Relaxed point defects in RbBa2VO5 (I4/mcm)

Each is one defect in a periodic cell, named by the atoms that it adds and removes. Nearby atoms may have rearranged, and its site needn't be the most stable one. Unless it was free, the lattice is the bulk crystal's, which may come from another functional.

One interstitial O atom (Ba16O41Rb8V8), relaxed in r2SCAN with the lattice free:
73
Lattice="7.7762 7.8324 0.0144 7.5591 -7.6135 0.0014 22.9904 0.3178 -11.3215" pbc="T T T"
O 26.999 4.015 -11.266
Ba 28.296 -1.341 -11.179
Ba 33.076 2.219 -11.189
Ba 35.973 -1.233 -11.094
Ba 25.42 2.107 -11.146
O 31.061 -3.85 -10.005
O 31.212 3.919 -10.017
O 27.674 -6.671 -9.657
O 27.787 1.047 -9.643
O 25.936 -0.905 -9.367
O 26.041 6.818 -9.307
O 21.582 -2.305 -8.68
O 29.198 -2.192 -8.729
Rb 22.857 0.322 -8.576
V 22.783 -3.499 -8.472
Rb 26.657 -3.503 -8.491
V 18.972 0.328 -8.54
V 26.645 0.405 -8.537
Rb 30.552 0.382 -8.548
V 22.833 4.231 -8.473
Rb 26.772 4.196 -8.398
O 25.322 -6.094 -8.344
O 25.441 1.591 -8.306
O 22.09 -4.845 -7.688
O 22.104 2.932 -7.631
O 23.93 -2.879 -7.359
O 23.963 4.894 -7.371
O 19.622 -0.066 -6.98
O 27.316 -0.037 -6.992
Ba 24.321 2.334 -5.86
Ba 16.879 2.373 -5.896
Ba 21.626 -1.757 -5.819
Ba 21.606 5.878 -5.835
O 19.731 -3.295 -5.714
O 15.354 0.036 -5.68
O 23.175 0.134 -5.684
O 18.539 -4.114 -5.586
O 19.078 3.893 -5.647
Ba 17.64 -1.485 -5.511
Ba 13.162 1.839 -5.515
Ba 20.641 2.029 -5.459
Ba 17.832 6.222 -5.46
O 14.709 -4.097 -4.291
O 14.993 3.573 -4.308
O 18.229 0.867 -4.037
O 10.476 0.758 -3.943
O 12.4 -1.098 -3.752
O 20.201 -0.93 -3.606
O 8.995 -2.483 -3.056
O 16.627 -2.397 -3.099
V 11.68 0.189 -2.89
Rb 15.53 0.26 -2.855
V 19.356 0.329 -2.855
Rb 11.733 4.058 -2.857
Rb 11.623 -3.634 -2.766
V 15.447 -3.603 -2.795
Rb 7.771 0.116 -2.849
V 15.626 4.103 -2.782
O 12.856 1.42 -2.669
O 12.698 -6.247 -2.558
O 8.612 2.707 -1.975
O 16.377 2.83 -1.934
O 6.664 -3.149 -1.712
O 14.326 -2.981 -1.667
O 3.297 -0.399 -1.373
O 11.052 -0.308 -1.342
Ba 6.126 -5.524 -0.232
Ba 9.184 -2.011 -0.16
Ba 6.246 2.22 -0.158
Ba 9.27 5.721 -0.19
O 7.513 -0.171 -0.031
O 11.662 3.79 -0.026
O 7.617 7.575 -0.021
